Relaxed structures from a DFT study of Ta(CH3)Cl adsorbed on Si-terminated TaSi2(10-12)

They can include metastable forms and reference structures, such as a clean host or a free molecule. Learned potentials proposed many of the starting structures, and made any amorphous part.

A slab (CClH3Si60Ta28), relaxed in rev-vdW-DF2 with the first 45 atoms held:
93
Lattice="14.3049 0 0 -4.6427 10.6756 0 0 0 25" pbc="T T F"
Si 10.787 1.638 6
Si 6.519 2.264 6.038
Si -0.298 5.197 6
Si 9.74 5.822 6.038
Si 2.923 8.755 6
Si -1.344 9.381 6.038
Si 13.721 0.529 6.488
Si 2.636 4.087 6.488
Si 5.857 7.646 6.488
Ta 8.317 0.564 6.88
Si 4.068 1.101 6.86
Ta 11.538 4.123 6.88
Si 7.289 4.66 6.86
Ta 0.454 7.681 6.88
Si 10.509 8.218 6.86
Ta 0.257 3.004 7.31
Ta 3.478 6.563 7.31
Ta 6.698 10.121 7.31
Ta 1.67 0.107 7.74
Ta 4.891 3.665 7.74
Ta 8.112 7.224 7.74
Si 9.069 3.049 7.759
Si -2.015 6.607 7.759
Si 1.205 10.166 7.759
Si 12.182 1.921 8.132
Si 1.098 5.48 8.132
Si 4.319 9.038 8.132
Si 6.761 2.045 8.581
Si 2.493 2.671 8.62
Si 9.981 5.604 8.581
Si 5.714 6.229 8.62
Si -1.103 9.162 8.581
Si 8.935 9.788 8.62
Si 9.695 0.936 9.069
Si -1.389 4.494 9.069
Si 1.831 8.053 9.069
Si 0.042 1.508 9.442
Si 3.263 5.067 9.442
Si 6.483 8.625 9.442
Ta 4.291 0.971 9.461
Ta 7.512 4.53 9.461
Ta 10.733 8.088 9.461
Ta 10.536 3.411 9.891
Ta -0.548 6.97 9.891
Ta 2.672 10.528 9.891
Ta 11.949 0.498 10.307
Si 5.035 3.438 10.302
Ta 0.858 4.077 10.314
Si 8.268 7.005 10.312
Ta 4.082 7.641 10.316
Si -2.814 10.56 10.302
Si 8.168 2.312 10.704
Si 11.401 5.882 10.734
Si 0.315 9.445 10.695
Si 12.783 3.088 11.153
Si 5.922 6.029 11.246
Si 1.692 6.639 11.171
Si 9.154 9.567 11.233
Si 4.919 10.202 11.171
Si 2.703 2.458 11.253
Si 5.655 1.357 11.714
Si 8.9 4.923 11.708
Si -2.208 8.486 11.689
Ta 0.29 1.391 11.999
Si 10.36 1.901 12.021
Ta 3.506 4.966 12.033
Ta 6.743 8.546 12.032
Si -0.69 5.499 12.232
Si 2.54 9.044 12.21
Ta 3.33 0.232 12.379
Ta 6.527 3.803 12.375
Ta 9.761 7.359 12.393
Ta 0.046 8.043 12.846
Ta 7.938 0.908 12.87
Si 1.119 3.879 12.944
Ta 11.141 4.434 12.939
Si 12.188 0.351 12.989
Si 4.356 7.367 12.956
Si 4.157 2.664 13.238
Si 7.377 6.244 13.232
Si -3.728 9.798 13.221
Si 12.993 2.67 13.541
Si 8.662 3.296 13.649
Si 1.722 6.272 13.587
Si -2.227 6.952 13.605
Si 4.884 9.719 13.57
Si 0.996 10.431 13.619
Ta 10.665 2.014 14.608
H 11.24 5.036 15.061
C 11.058 4.015 15.516
H 11.953 3.875 16.145
H 10.171 4.185 16.149
Cl 10.861 0.902 16.631

A slab (CClH3Si60Ta28), relaxed in rev-vdW-DF2 with the first 45 atoms held:
93
Lattice="14.3049 0 0 -4.6427 10.6756 0 0 0 25" pbc="T T F"
Si 10.787 1.638 6
Si 6.519 2.264 6.038
Si -0.298 5.197 6
Si 9.74 5.822 6.038
Si 2.923 8.755 6
Si -1.344 9.381 6.038
Si 13.721 0.529 6.488
Si 2.636 4.087 6.488
Si 5.857 7.646 6.488
Ta 8.317 0.564 6.88
Si 4.068 1.101 6.86
Ta 11.538 4.123 6.88
Si 7.289 4.66 6.86
Ta 0.454 7.681 6.88
Si 10.509 8.218 6.86
Ta 0.257 3.004 7.31
Ta 3.478 6.563 7.31
Ta 6.698 10.121 7.31
Ta 1.67 0.107 7.74
Ta 4.891 3.665 7.74
Ta 8.112 7.224 7.74
Si 9.069 3.049 7.759
Si -2.015 6.607 7.759
Si 1.205 10.166 7.759
Si 12.182 1.921 8.132
Si 1.098 5.48 8.132
Si 4.319 9.038 8.132
Si 6.761 2.045 8.581
Si 2.493 2.671 8.62
Si 9.981 5.604 8.581
Si 5.714 6.229 8.62
Si -1.103 9.162 8.581
Si 8.935 9.788 8.62
Si 9.695 0.936 9.069
Si -1.389 4.494 9.069
Si 1.831 8.053 9.069
Si 0.042 1.508 9.442
Si 3.263 5.067 9.442
Si 6.483 8.625 9.442
Ta 4.291 0.971 9.461
Ta 7.512 4.53 9.461
Ta 10.733 8.088 9.461
Ta 10.536 3.411 9.891
Ta -0.548 6.97 9.891
Ta 2.672 10.528 9.891
Ta 11.947 0.523 10.311
Si 5.053 3.448 10.302
Ta 0.865 4.091 10.319
Si 8.264 6.997 10.305
Ta 4.087 7.618 10.311
Si -2.823 10.556 10.307
Si 8.188 2.324 10.713
Si 11.402 5.883 10.699
Si 0.3 9.427 10.722
Si 4.917 10.18 11.15
Si 12.784 3.092 11.176
Si 5.935 6.007 11.239
Si 1.679 6.639 11.185
Si 2.697 2.462 11.257
Si 9.135 9.573 11.251
Si 5.674 1.373 11.666
Si 8.864 4.912 11.716
Si -2.184 8.474 11.711
Ta 0.282 1.406 12.036
Ta 3.529 4.972 12.003
Ta 6.707 8.513 12.033
Si 2.483 9.018 11.998
Si 10.4 1.933 12.212
Si -0.659 5.475 12.257
Ta 3.317 0.242 12.396
Ta 6.542 3.789 12.393
Ta 9.775 7.346 12.369
Ta 11.122 4.472 12.845
Si 12.213 0.305 12.946
Ta 7.91 0.883 12.853
Si 1.137 3.864 12.957
Si 4.282 7.474 12.991
Ta 0.109 8.088 12.983
Si 4.179 2.674 13.22
Si 7.362 6.233 13.23
Si -3.71 9.776 13.234
Si 12.783 2.692 13.593
Si 8.853 3.311 13.627
Si 1.982 6.308 13.597
Si -2.26 6.85 13.578
Si 5.113 9.965 13.571
Si 0.9 10.621 13.652
Ta 2.531 8.817 14.571
H -0.488 8.097 15.092
C 0.55 8.312 15.498
H 0.743 7.442 16.143
H 0.374 9.212 16.114
Cl 3.559 8.707 16.663

A slab (CClH3Si60Ta28), relaxed in rev-vdW-DF2 with the first 45 atoms held:
93
Lattice="14.3049 0 0 -4.6427 10.6756 0 0 0 25" pbc="T T F"
Si 10.787 1.638 6
Si 6.519 2.264 6.038
Si -0.298 5.197 6
Si 9.74 5.822 6.038
Si 2.923 8.755 6
Si -1.344 9.381 6.038
Si 13.721 0.529 6.488
Si 2.636 4.087 6.488
Si 5.857 7.646 6.488
Ta 8.317 0.564 6.88
Si 4.068 1.101 6.86
Ta 11.538 4.123 6.88
Si 7.289 4.66 6.86
Ta 0.454 7.681 6.88
Si 10.509 8.218 6.86
Ta 0.257 3.004 7.31
Ta 3.478 6.563 7.31
Ta 6.698 10.121 7.31
Ta 1.67 0.107 7.74
Ta 4.891 3.665 7.74
Ta 8.112 7.224 7.74
Si 9.069 3.049 7.759
Si -2.015 6.607 7.759
Si 1.205 10.166 7.759
Si 12.182 1.921 8.132
Si 1.098 5.48 8.132
Si 4.319 9.038 8.132
Si 6.761 2.045 8.581
Si 2.493 2.671 8.62
Si 9.981 5.604 8.581
Si 5.714 6.229 8.62
Si -1.103 9.162 8.581
Si 8.935 9.788 8.62
Si 9.695 0.936 9.069
Si -1.389 4.494 9.069
Si 1.831 8.053 9.069
Si 0.042 1.508 9.442
Si 3.263 5.067 9.442
Si 6.483 8.625 9.442
Ta 4.291 0.971 9.461
Ta 7.512 4.53 9.461
Ta 10.733 8.088 9.461
Ta 10.536 3.411 9.891
Ta -0.548 6.97 9.891
Ta 2.672 10.528 9.891
Ta 11.952 0.498 10.307
Si 5.038 3.439 10.309
Ta 0.859 4.077 10.313
Si 8.273 7.004 10.301
Ta 4.087 7.651 10.323
Si -2.818 10.555 10.306
Si 8.158 2.314 10.72
Si 11.409 5.888 10.714
Si 0.318 9.442 10.704
Si 12.784 3.082 11.171
Si 1.697 6.649 11.18
Si 9.161 9.565 11.229
Si 4.9 10.192 11.174
Si 2.698 2.462 11.258
Si 5.919 6.021 11.256
Si 5.673 1.357 11.715
Si 8.895 4.931 11.671
Si -2.22 8.471 11.719
Ta 0.272 1.4 12.024
Si 10.335 1.9 11.991
Ta 3.508 4.968 12.035
Ta 6.757 8.532 11.998
Si -0.69 5.488 12.213
Si 2.554 9.033 12.263
Ta 3.328 0.231 12.373
Ta 6.537 3.803 12.396
Ta 9.762 7.348 12.39
Ta 11.126 4.433 12.846
Ta 0.035 8.028 12.847
Si 1.122 3.852 12.949
Si 12.184 0.333 12.996
Ta 7.945 0.971 12.986
Si 4.359 7.431 12.962
Si 4.158 2.662 13.24
Si 7.401 6.234 13.219
Si -3.741 9.796 13.231
Si 12.871 2.693 13.603
Si 8.763 3.479 13.648
Si 1.697 6.24 13.593
Si -2.232 6.863 13.628
Si 5.217 9.886 13.579
Si 0.957 10.41 13.585
Ta 10.443 1.712 14.565
Cl 8.222 1.089 15.589
C 11.239 1.568 16.598
H 12.328 1.407 16.651
H 11.039 2.56 17.055
H 10.739 0.818 17.229

A slab (CClH3Si60Ta28), relaxed in rev-vdW-DF2 with the first 45 atoms held:
93
Lattice="14.3049 0 0 -4.6427 10.6756 0 0 0 25" pbc="T T F"
Si 10.787 1.638 6
Si 6.519 2.264 6.038
Si -0.298 5.197 6
Si 9.74 5.822 6.038
Si 2.923 8.755 6
Si -1.344 9.381 6.038
Si 13.721 0.529 6.488
Si 2.636 4.087 6.488
Si 5.857 7.646 6.488
Ta 8.317 0.564 6.88
Si 4.068 1.101 6.86
Ta 11.538 4.123 6.88
Si 7.289 4.66 6.86
Ta 0.454 7.681 6.88
Si 10.509 8.218 6.86
Ta 0.257 3.004 7.31
Ta 3.478 6.563 7.31
Ta 6.698 10.121 7.31
Ta 1.67 0.107 7.74
Ta 4.891 3.665 7.74
Ta 8.112 7.224 7.74
Si 9.069 3.049 7.759
Si -2.015 6.607 7.759
Si 1.205 10.166 7.759
Si 12.182 1.921 8.132
Si 1.098 5.48 8.132
Si 4.319 9.038 8.132
Si 6.761 2.045 8.581
Si 2.493 2.671 8.62
Si 9.981 5.604 8.581
Si 5.714 6.229 8.62
Si -1.103 9.162 8.581
Si 8.935 9.788 8.62
Si 9.695 0.936 9.069
Si -1.389 4.494 9.069
Si 1.831 8.053 9.069
Si 0.042 1.508 9.442
Si 3.263 5.067 9.442
Si 6.483 8.625 9.442
Ta 4.291 0.971 9.461
Ta 7.512 4.53 9.461
Ta 10.733 8.088 9.461
Ta 10.536 3.411 9.891
Ta -0.548 6.97 9.891
Ta 2.672 10.528 9.891
Ta 11.947 0.523 10.311
Si 5.053 3.448 10.302
Ta 0.865 4.091 10.319
Si 8.264 6.997 10.305
Ta 4.087 7.618 10.311
Si -2.823 10.556 10.307
Si 8.188 2.324 10.712
Si 11.403 5.883 10.699
Si 0.301 9.427 10.722
Si 4.917 10.181 11.15
Si 12.784 3.091 11.176
Si 5.935 6.007 11.239
Si 1.679 6.639 11.185
Si 2.696 2.461 11.258
Si 9.135 9.573 11.251
Si 5.674 1.374 11.666
Si 8.865 4.911 11.716
Si -2.183 8.474 11.711
Ta 0.281 1.406 12.037
Ta 3.529 4.972 12.003
Ta 6.706 8.513 12.033
Si 2.483 9.019 11.998
Si 10.4 1.935 12.213
Si -0.66 5.475 12.257
Ta 3.317 0.241 12.396
Ta 6.542 3.789 12.392
Ta 9.775 7.346 12.369
Ta 11.122 4.473 12.846
Si 12.212 0.305 12.945
Ta 7.91 0.884 12.852
Si 1.136 3.866 12.956
Si 4.281 7.475 12.991
Ta 0.109 8.089 12.984
Si 4.178 2.674 13.22
Si 7.362 6.234 13.23
Si -3.71 9.776 13.234
Si 12.783 2.691 13.593
Si 8.853 3.312 13.628
Si 1.982 6.31 13.598
Si -2.26 6.851 13.578
Si 5.115 9.967 13.571
Si 0.9 10.623 13.653
Ta 2.532 8.82 14.572
H -0.488 8.101 15.096
C 0.551 8.314 15.499
H 0.745 7.444 16.145
H 0.381 9.216 16.114
Cl 3.564 8.709 16.661

A slab (CClH3Si60Ta28), relaxed in rev-vdW-DF2 with the first 45 atoms held:
93
Lattice="14.3049 0 0 -4.6427 10.6756 0 0 0 25" pbc="T T F"
Si 10.787 1.638 6
Si 6.519 2.264 6.038
Si -0.298 5.197 6
Si 9.74 5.822 6.038
Si 2.923 8.755 6
Si -1.344 9.381 6.038
Si 13.721 0.529 6.488
Si 2.636 4.087 6.488
Si 5.857 7.646 6.488
Ta 8.317 0.564 6.88
Si 4.068 1.101 6.86
Ta 11.538 4.123 6.88
Si 7.289 4.66 6.86
Ta 0.454 7.681 6.88
Si 10.509 8.218 6.86
Ta 0.257 3.004 7.31
Ta 3.478 6.563 7.31
Ta 6.698 10.121 7.31
Ta 1.67 0.107 7.74
Ta 4.891 3.665 7.74
Ta 8.112 7.224 7.74
Si 9.069 3.049 7.759
Si -2.015 6.607 7.759
Si 1.205 10.166 7.759
Si 12.182 1.921 8.132
Si 1.098 5.48 8.132
Si 4.319 9.038 8.132
Si 6.761 2.045 8.581
Si 2.493 2.671 8.62
Si 9.981 5.604 8.581
Si 5.714 6.229 8.62
Si -1.103 9.162 8.581
Si 8.935 9.788 8.62
Si 9.695 0.936 9.069
Si -1.389 4.494 9.069
Si 1.831 8.053 9.069
Si 0.042 1.508 9.442
Si 3.263 5.067 9.442
Si 6.483 8.625 9.442
Ta 4.291 0.971 9.461
Ta 7.512 4.53 9.461
Ta 10.733 8.088 9.461
Ta 10.536 3.411 9.891
Ta -0.548 6.97 9.891
Ta 2.672 10.528 9.891
Ta 11.928 0.514 10.295
Si 5.069 3.473 10.341
Ta 0.862 4.061 10.319
Si 8.267 7.002 10.313
Ta 4.081 7.64 10.297
Si -2.825 10.556 10.291
Si 8.178 2.313 10.74
Si 11.406 5.883 10.681
Si 0.326 9.428 10.697
Si 2.752 2.458 11.098
Si 12.782 3.047 11.148
Si 1.707 6.608 11.173
Si 4.897 10.213 11.168
Si 5.875 6.029 11.27
Si 9.139 9.599 11.27
Si 5.698 1.379 11.597
Si 8.924 4.907 11.667
Si -2.209 8.478 11.699
Ta 3.483 4.916 12.031
Ta 6.719 8.561 12.022
Ta 0.343 1.408 12.052
Si -0.746 5.482 12.143
Si 10.403 1.907 12.219
Si 2.529 9.043 12.207
Ta 3.313 0.214 12.354
Ta 6.601 3.839 12.425
Ta 9.792 7.362 12.36
Ta 11.158 4.47 12.817
Ta 0.043 7.953 12.794
Si 12.256 0.314 12.938
Si 4.296 7.358 12.943
Ta 7.864 0.951 13.009
Si 1.04 3.877 13.002
Si 7.479 6.326 13.113
Si -3.683 9.758 13.253
Si 2.944 2.523 13.477
Si 12.896 2.759 13.571
Si 8.958 3.359 13.608
Si 1.657 6.17 13.6
Si -2.206 6.868 13.62
Si 4.918 9.738 13.561
Si 0.789 10.131 13.754
Ta 5.421 1.924 14.064
Cl 5.826 4.174 14.969
C 7.232 1.416 15.39
H 7.965 0.593 15.492
H 7.654 2.314 15.863
H 6.388 1.039 16.028
